Relaxed structures: amorphous La50Zr40Hf10 oxide

A learned potential made each cell by melting and quenching, and DFT then relaxed it at 0 K.

A cell of the glass, with its volume free (Hf4La18O63Zr14), relaxed in r2SCAN+rVV10:
99
Lattice="11.3785 0 0 0 11.3785 0 0 0 11.3785" pbc="T T T"
La 5.474 9.839 0.037
O 3.977 4.388 0.1
La 3.033 6.672 0.161
La 7.754 6.914 0.239
O 0.925 10.562 0.189
O 10.127 2.159 0.294
O 0.97 4.503 0.336
O 5.222 7.336 0.876
O 7.418 4.057 1.07
O 0.77 7.465 1.085
O 3.499 11.196 1.203
O 6.364 0.27 1.27
Zr 2.403 3.263 1.261
O 9.697 5.912 1.34
O 7.38 9.069 1.608
O 1.178 1.986 2.127
O 4.247 2.392 2.127
La 5.324 4.51 2.139
La 1.942 9.533 2.078
Zr 10.557 1.778 2.208
O 10.23 11.006 2.308
O 8.421 1.467 2.376
O 2.822 4.865 2.473
O 7.113 6.289 2.465
Hf 8.072 10.797 2.478
Zr 4.806 0.521 2.626
Zr 8.528 4.727 2.747
Zr 5.822 7.913 2.793
O 4.632 9.612 2.977
La 11.303 6.466 3.139
O 10.178 3.619 3.18
O 4.76 6.469 3.73
O 2.163 7.461 3.651
O 6.568 0.011 3.779
O 7.101 3.869 3.985
O 1.389 10.533 4.12
O 9.154 6.089 4.234
O 10.918 8.536 4.311
O 8.749 10.232 4.308
Hf 10.76 10.716 4.321
O 10.512 1.345 4.445
Zr 2.905 5.664 4.42
O 0.968 5.081 4.629
O 6.752 8.156 4.601
O 4.37 0.877 4.684
La 7.854 1.748 4.752
O 4.419 4.276 5.008
La 8.944 8.089 5.408
La 6.329 5.726 5.467
La 5.497 10.005 5.46
La 11.244 3.346 5.565
La 1.578 8.565 5.636
O 2.165 2.503 5.709
Zr 4.16 2.47 5.819
O 2.666 6.467 6.337
O 3.33 9.928 6.38
O 10.946 10.735 6.401
O 8.997 2.497 6.569
O 6.289 2.131 6.73
La 1.782 0.435 6.77
O 5.643 7.516 7.023
O 8.033 11.071 6.959
O 8.288 5.128 7.097
O 10.986 6.336 7.273
Zr 9.695 0.684 7.653
O 3.873 1.7 7.745
O 0.054 1.8 7.682
O 5.71 4.706 7.74
O 8.594 8.047 7.765
O 5.765 10.287 7.757
Zr 7.543 3.36 7.903
Zr 1.47 6.189 8.003
O 1.542 8.357 7.974
O 1.774 4.271 8.503
Hf 9.311 6.247 8.483
La 3.7 9.062 8.54
Zr 5.632 0.796 8.559
Zr 7.725 9.768 8.576
Hf 5.868 6.545 8.668
O 1.773 10.905 8.971
O 8.863 2.179 9.067
O 9.619 10.561 9.066
La 3.902 3.744 9.291
O 3.972 6.443 9.285
O 6.198 2.569 9.457
O 7.547 5.735 9.577
O 10.331 4.906 9.664
O 6.479 8.353 9.72
La 0.046 2.898 9.822
La 0.185 9.219 9.789
O 4.334 11.319 9.837
O 1.183 6.803 9.949
O 7.021 11.227 9.893
O 9.777 7.445 10.246
O 2.302 2.171 10.741
Zr 2.487 0.146 10.775
O 3.171 9.015 10.902
Zr 11.114 6.064 11.221
La 7.785 1.985 11.308

A cell of the glass, with its volume free (Hf3La18O63Zr15), relaxed in r2SCAN+rVV10:
99
Lattice="11.2769 0 0 0 11.2769 0 0 0 11.2769" pbc="T T T"
La 4.106 6.383 0.001
O 10.158 4.895 0.068
Zr 7.342 9.172 0.141
O 11.269 0.732 0.198
O 1.528 3.365 0.203
Zr 10.833 2.804 0.297
Zr 4.562 10.381 0.342
O 2.809 9.301 0.45
La 7.11 2.12 0.632
Zr 8.003 5.549 0.648
O 1.732 6.124 0.69
O 0.121 8.779 0.704
O 3.741 0.897 0.878
Zr 10.973 6.719 0.869
Zr 10.111 10.618 1.165
O 6.106 6.027 1.465
O 3.932 3.385 1.706
O 5.914 9.873 1.853
O 8.761 0.711 1.976
O 7.803 3.94 1.981
O 9.239 6.496 2.057
O 8.397 9.352 2.059
O 11.02 3.123 2.232
La 1.701 4.41 2.616
La 1.888 8.773 2.624
O 6.114 1.326 2.737
Zr 3.984 1.474 2.919
O 0.476 6.881 2.854
O 11.142 10.191 2.904
Hf 7.34 10.953 3.025
La 6.062 7.836 3.135
La 5.678 4.227 3.223
O 3.342 10.936 3.36
O 2.241 2.226 3.69
La 9.425 3.611 3.794
La 9.824 7.992 3.91
O 3.904 8.136 3.979
La 0.796 0.499 4.35
O 3.261 4.854 4.305
O 5.872 10.038 4.438
O 5.81 6.025 4.559
O 8.483 10.499 4.663
O 10.005 1.622 4.795
O 4.695 2.388 4.758
O 7.739 7.923 4.824
O 1.696 9.599 4.804
O 7.249 3.692 4.971
O 0.467 4.107 4.968
O 9.445 5.649 4.983
Zr 3.861 9.956 5.206
La 2.644 3.271 5.864
La 3.901 6.43 5.861
Zr 7.026 9.473 6.054
O 2.88 0.333 6.24
Zr 9.25 0.498 6.221
Zr 6.113 2.535 6.239
La 7.481 5.783 6.2
O 10.926 7.512 6.196
O 7.191 0.876 6.325
Hf 11.07 5.513 6.264
O 11.223 11.257 6.642
O 3.345 8.541 6.65
O 6.235 7.712 6.865
O 4.837 4.342 6.954
La 1.098 9.15 6.951
O 5.27 10.307 7.028
O 1.68 5.31 7.119
O 8.583 9.999 7.296
O 7.264 3.618 7.769
O 9.828 5.087 7.798
O 5.081 1.799 7.891
O 9.238 1.588 8.021
Zr 3.626 0.363 8.155
La 4.903 8.415 8.664
La 7.008 0.194 8.837
O 2.243 10.205 8.9
La 0.147 0.695 9.026
Zr 9.043 3.472 8.958
Zr 5.554 4.163 8.989
La 9.315 8.267 8.989
O 11.165 9.563 9.082
O 2.518 1.694 9.243
O 5.492 6.102 9.341
O 7.104 9.192 9.309
O 11.11 3.125 9.374
La 1.246 5.122 9.53
O 2.721 7.408 9.543
O 4.728 10.738 9.625
O 3.561 4.415 9.949
O 0.046 7.105 10.02
O 7.534 4.364 10.251
Hf 1.413 8.752 10.26
O 5.371 2.638 10.404
O 9.041 2.209 10.641
O 9.114 10.056 10.752
Zr 3.361 2.605 10.981
O 8.332 7.355 10.976
O 5.337 8.429 11.147
O 6.649 11.177 11.179

A cell of the glass, with its volume free (Hf4La18O63Zr14), relaxed in r2SCAN+rVV10:
99
Lattice="11.3783 0 0 0 11.3783 0 0 0 11.3783" pbc="T T T"
O 0.519 6.25 0.129
Zr 5.354 6.807 0.11
Hf 4.056 9.498 0.122
O 2.063 8.886 0.347
Zr 9.013 1.99 0.39
O 3.178 6.091 0.443
O 8.721 4.044 0.545
Zr 3.774 4.144 0.974
O 7.283 6.731 1.08
O 3.924 11.186 1.089
O 4.852 2.457 1.223
La 0.311 10.717 1.379
O 1.933 3.597 1.624
O 4.609 8.13 1.615
O 10.072 1.032 1.866
La 10.314 5.749 1.865
La 6.938 4.189 2.014
O 9.62 9.582 2.009
O 7.64 1.903 2.135
O 7.122 10.458 2.252
La 5.458 0.713 2.621
O 4.618 5.024 2.609
La 2.448 7.257 2.582
O 10.934 3.807 2.922
La 6.812 8.201 2.889
O 1.252 9.28 2.982
Zr 8.821 0.066 3.091
O 1.544 0.683 3.124
Zr 1.292 2.654 3.323
O 0.282 6.762 3.298
O 8.749 5.345 3.556
O 10.449 10.887 4.128
O 3.509 8.655 4.248
Zr 2.356 10.406 4.241
O 5.816 6.765 4.432
O 9.109 1.836 4.518
O 5.542 2.295 4.52
Zr 9.698 3.772 4.547
La 10.69 8.607 4.469
O 4.053 0.073 4.589
O 2.819 3.02 4.617
O 8.254 8.356 4.772
La 4.766 4.566 4.9
O 7.503 11.264 4.87
O 0.223 2.728 5.158
O 7.461 3.876 5.306
Hf 7.313 1.867 5.56
O 2.769 6.18 5.724
Zr 4.472 7.651 5.735
O 1.25 10.154 5.826
Hf 4.224 1.525 5.984
La 10.845 0.601 6.088
La 7.776 6.195 6.108
O 5.835 9.013 6.31
Zr 7.741 9.74 6.279
O 9.959 4.611 6.363
O 9.727 9.917 6.5
O 11.179 7.555 6.715
La 1.732 3.507 6.797
O 5.936 1.075 6.914
O 4.119 3.419 6.92
O 5.43 6.136 6.926
O 2.493 1.152 6.965
O 8.55 1.782 7.19
Zr 1.697 7.082 7.248
O 3.285 8.381 7.337
O 8.355 7.966 7.559
O 0.027 2.49 8.147
Zr 9.492 3.61 8.109
Hf 10.296 8.782 8.142
La 2.201 10.46 8.195
O 7.759 4.661 8.324
O 7.415 10.48 8.334
O 11.169 10.756 8.328
O 1.886 5.737 8.697
La 5.66 8.692 8.693
La 5.3 4.51 8.805
Zr 7.338 1.08 8.876
O 0.985 8.349 8.9
O 5.81 2.272 9.316
O 10.316 4.853 9.396
O 9.077 2.085 9.589
O 4.155 10.472 9.65
Zr 11.144 0.983 9.658
O 6.294 6.657 9.664
O 9.535 8.258 9.951
O 1.683 0.61 10.066
La 8.508 6.118 10.136
O 3.897 7.772 10.135
O 3.243 3.541 10.345
La 0.919 4.087 10.549
Zr 1.902 7.29 10.478
La 4.029 1.35 10.561
O 7.49 0.648 10.916
O 10.148 11.182 10.921
O 6.047 8.98 11.061
O 11.062 2.359 11.22
La 8.28 9.831 11.35
O 5.609 4.786 11.374

A cell of the glass, with its volume free (Hf3La18O63Zr15), relaxed in r2SCAN+rVV10:
99
Lattice="11.294 0 0 0 11.294 0 0 0 11.294" pbc="T T T"
Hf 9.849 3.726 0.132
O 7.093 8.547 0.233
Zr 0.453 1.259 0.394
O 9.734 1.703 0.59
O 3.774 3.142 0.678
Zr 8.412 6.984 0.694
O 2.446 0.985 1.011
La 5.995 4.028 0.954
La 9.053 10.297 0.993
La 2.813 9.925 1.078
O 4.409 7.973 1.257
O 0.099 10.762 1.373
O 7.396 0.797 1.499
O 0.439 7.103 1.755
O 1.913 4.678 1.942
O 9.669 4.293 2.058
O 7.218 6.263 2.193
O 9.146 8.198 2.21
O 4.714 10.542 2.311
O 0.345 1.94 2.538
La 2.935 6.728 2.681
La 2.783 2.572 2.847
Zr 6.029 0.535 2.879
O 5.039 2.318 2.906
La 6.141 8.448 3.034
La 8.97 2.193 3.058
O 7.14 3.849 3.063
O 1.392 9.262 3.306
Zr 0.475 0.086 3.416
Zr 10.84 8.141 3.431
La 0.109 4.628 3.683
O 10.135 10.069 3.797
O 4.214 4.81 3.852
Zr 8.077 5.516 4.001
O 6.999 10.393 3.952
O 4.143 8.115 4.078
O 2.245 0.485 4.248
O 9.948 6.432 4.316
Hf 5.726 3.449 4.549
O 1.708 6.271 4.607
O 6.795 1.692 4.704
O 9.35 3.799 4.726
O 10.476 1.037 4.81
O 7.154 7.192 4.753
O 1.784 3.468 4.915
La 2.717 9.263 5.414
O 11.142 8.421 5.52
O 6.8 4.833 5.556
Zr 2.971 5.032 5.618
Zr 10.202 10.432 5.906
O 4.294 3.179 6.044
La 6.562 11.106 6.174
O 4.211 10.824 6.39
La 2.299 1.487 6.456
O 4.099 6.617 6.497
Zr 6.187 6.855 6.558
O 0.696 10.85 6.636
La 9.505 2.546 6.691
O 8.791 0.286 6.846
Zr 10.338 7.18 6.978
O 6.292 8.796 6.997
O 0.454 2.492 7.439
O 2.153 4.947 7.494
O 10.518 5.148 7.471
O 8.346 6.957 7.523
O 9.788 9.206 7.566
O 2.65 9.231 7.943
O 7.345 2.902 8.039
O 5.978 5.61 8.219
La 5.014 3.515 8.256
O 3.701 1.097 8.416
O 0.344 7.534 8.45
Zr 4.35 10.347 8.512
La 2.809 7.008 8.639
O 6.336 10.964 8.646
Zr 0.588 4.021 8.653
La 8.196 5.037 8.891
La 7.849 9.107 8.911
La 0.469 9.94 8.907
O 9.948 3.358 9.321
O 4.858 8.362 9.378
O 2.629 3.287 9.554
La 7.635 1.421 9.901
O 1.218 0.593 9.992
O 1.225 5.684 10.1
O 8.971 10.797 10.074
O 5.427 2.283 10.263
Zr 3.496 1.518 10.457
O 3.924 10.807 10.487
O 1.623 8.548 10.691
O 6.925 6.052 10.812
O 9.79 8.324 10.835
O 4.019 5.797 10.916
O 9.754 5.753 10.934
Hf 5.389 7.378 10.949
Zr 0.173 7.216 11.019
O 7.856 3.54 11.064
O 0.58 3.315 11.179
Zr 2.448 4.464 11.273

A cell of the glass, with its volume free (Hf4La18O63Zr14), relaxed in r2SCAN+rVV10:
99
Lattice="11.3452 0 0 0 11.3452 0 0 0 11.3452" pbc="T T T"
O 5.532 2.3 0.266
Zr 10.917 7.878 0.304
O 0.233 9.929 0.262
O 8.754 3.883 0.487
La 4.664 6.716 0.475
O 9.04 0.728 0.977
Zr 2.255 9.247 0.964
O 2.72 2.281 1.062
La 0.001 4.432 1.085
La 4.535 0.298 1.204
O 6.991 6.295 1.342
O 4.503 4.393 1.405
O 4.232 9.06 1.47
O 9.952 6.67 1.696
O 6.659 10.718 1.721
La 0.268 1.022 1.781
La 6.782 3.718 2.003
O 0.919 8.114 2.126
O 2.258 10.897 2.216
O 1.927 4.702 2.274
O 10.639 2.919 2.583
Zr 8.286 0.061 2.766
O 4.093 6.824 2.776
Hf 8.323 6.896 2.791
Zr 3.459 3.41 2.94
O 8.709 9.182 3.03
O 4.375 1.569 3.279
O 7.648 1.891 3.431
O 10.239 0.095 3.508
O 8.103 5.08 3.544
Zr 4.799 8.579 3.475
O 1.815 2.023 3.705
La 2.116 6.328 3.87
O 6.636 7.79 3.892
La 11.061 9.088 3.863
O 5.531 3.861 3.959
O 4.498 10.452 4.12
Hf 2.862 0.253 4.164
La 9.584 2.986 4.576
O 9.416 7.273 4.636
O 3.058 4.301 4.79
O 1.465 10.319 4.809
O 0.238 4.593 4.977
O 3.582 7.999 5.027
O 7.404 10.932 5.045
Zr 8.042 9.041 5.075
La 5.965 1.798 5.24
La 6.427 5.659 5.298
O 0.684 7.453 5.413
Zr 1.635 3.011 5.564
Zr 10.637 6.05 5.914
O 2.85 1.158 6.025
O 9.706 9.675 6.143
O 8.909 4.866 6.178
O 11.272 2.075 6.264
O 8.138 2.238 6.406
O 7.418 7.815 6.501
La 0.407 11.178 6.585
O 6.128 3.922 6.848
Zr 3.193 8.106 6.982
O 4.961 6.647 7.07
O 2.026 3.713 7.379
La 8.248 0.183 7.518
O 5.905 0.991 7.723
Zr 8.013 3.884 7.734
O 1.94 9.577 7.806
La 4.078 4.596 7.934
O 11.013 6.157 7.887
O 4.669 9.135 7.861
O 2.508 6.562 8.038
Zr 6.265 7.801 8.23
La 9.636 8.284 8.235
La 3.753 11.292 8.424
O 7.674 6.043 8.468
O 7.578 9.45 8.545
O 10.417 10.563 8.633
O 1.392 0.639 8.745
O 9.57 2.896 8.814
La 0.549 2.77 8.866
O 4.044 2.428 9.351
Zr 1.171 6.308 9.504
O 0.238 8.243 9.545
O 7.185 3.414 9.617
Hf 0.84 10.199 9.623
Hf 6.014 1.751 9.682
O 7.867 0.772 9.821
O 4.414 5.173 10.134
O 1.74 4.427 10.289
O 6.242 7.751 10.273
O 5.342 11.24 10.31
O 2.66 10.312 10.613
La 8.198 5.934 10.684
O 10.769 6.023 10.665
Zr 9.054 2.221 10.78
O 9.128 8.283 10.81
La 7.357 9.954 10.911
O 11.054 2.289 11.086
Zr 3.641 3.486 11.098
O 1.98 7.393 11.165

A cell of the glass, with its volume free (Hf4La18O63Zr14), relaxed in r2SCAN+rVV10:
99
Lattice="11.2382 0 0 0 11.2382 0 0 0 11.2382" pbc="T T T"
Hf 4.289 6.524 0.228
O 2.878 2.579 0.288
O 7.944 3.426 0.337
La 7.336 1.089 0.388
O 9.809 0.059 0.63
O 3.33 11.001 0.733
O 6.153 10.309 0.824
O 0.707 9.032 0.925
O 9.597 5.519 1.042
O 4.11 8.409 1.098
O 10.951 2.953 1.151
O 6.171 6.326 1.206
O 9.021 8.782 1.696
Zr 3.749 1.497 1.82
O 3.638 5.634 1.835
Zr 9.139 3.746 1.861
O 1.563 1.037 2.127
O 5.676 1.994 2.079
O 1.023 5.077 2.093
La 10.801 7.209 2.182
La 6.506 8.484 2.315
Zr 1.046 2.893 2.731
La 2.677 9.621 2.729
O 8.551 1.839 2.774
La 5.553 4.417 2.807
La 9.776 11.026 2.88
O 3.251 3.113 2.979
O 7.882 4.645 3.269
O 1.626 7.576 3.398
Zr 2.422 5.74 3.514
O 3.84 0.381 3.592
O 7.593 10.35 3.713
O 11.101 1.822 4.035
O 4.807 8.802 3.978
O 0.649 10.197 4.14
O 10.213 4.487 4.201
La 5.922 0.645 4.339
O 9.803 7.602 4.336
O 1.589 3.985 4.409
O 4.268 5.739 4.394
O 7.019 7.106 4.526
Zr 8.663 5.876 4.753
O 5.798 3.137 4.971
La 8.836 2.528 5.053
Hf 0.436 0.415 5.445
La 3.522 2.849 5.454
Zr 4.949 7.43 5.501
La 8.116 9.113 5.617
O 9.677 0.183 5.692
O 1.616 6.176 5.654
Zr 0.297 4.611 5.846
La 0.562 8.199 5.826
O 8.051 4.587 6.15
O 2.016 1.34 6.358
O 5.004 0.469 6.508
O 10.221 6.054 6.533
O 3.349 8.178 6.563
O 10.773 2.843 6.777
O 2.004 4.023 6.924
O 4.975 5.693 6.914
O 6.259 8.246 6.852
O 7.425 2.116 6.952
Zr 6.229 4.109 7.011
O 0.799 10.352 6.961
O 9.751 8.663 7.264
La 3.207 10.492 7.52
O 7.472 10.463 7.508
O 4.727 2.908 7.824
La 2.886 6.022 7.936
Zr 1.36 2.447 8.104
Zr 6.278 0.89 8.177
La 9.733 10.895 8.189
O 0.867 7.412 8.331
Zr 10.001 6.918 8.445
La 9.085 3.093 8.627
Hf 6.775 8.763 8.724
O 7.105 4.257 8.792
O 8.021 7.096 8.864
O 5.348 10.316 8.995
O 2.642 1.248 9.072
O 10.146 5.05 9.342
O 8.044 1.136 9.363
O 11.115 1.897 9.362
O 2.132 3.943 9.354
O 2.79 9.54 9.701
O 11.214 10.069 9.813
Zr 4.031 2.978 9.864
O 8.278 9.577 9.91
O 5.451 1.544 10.123
O 5.476 7.881 10.091
Zr 1.256 8.363 10.187
O 4.744 4.842 10.359
O 2.386 6.653 10.545
O 10.507 7.534 10.49
La 7.495 5.618 10.627
Zr 4.576 9.817 10.884
La 0.636 4.753 10.984
La 1.093 0.652 11.055
Hf 9.749 9.395 11.168
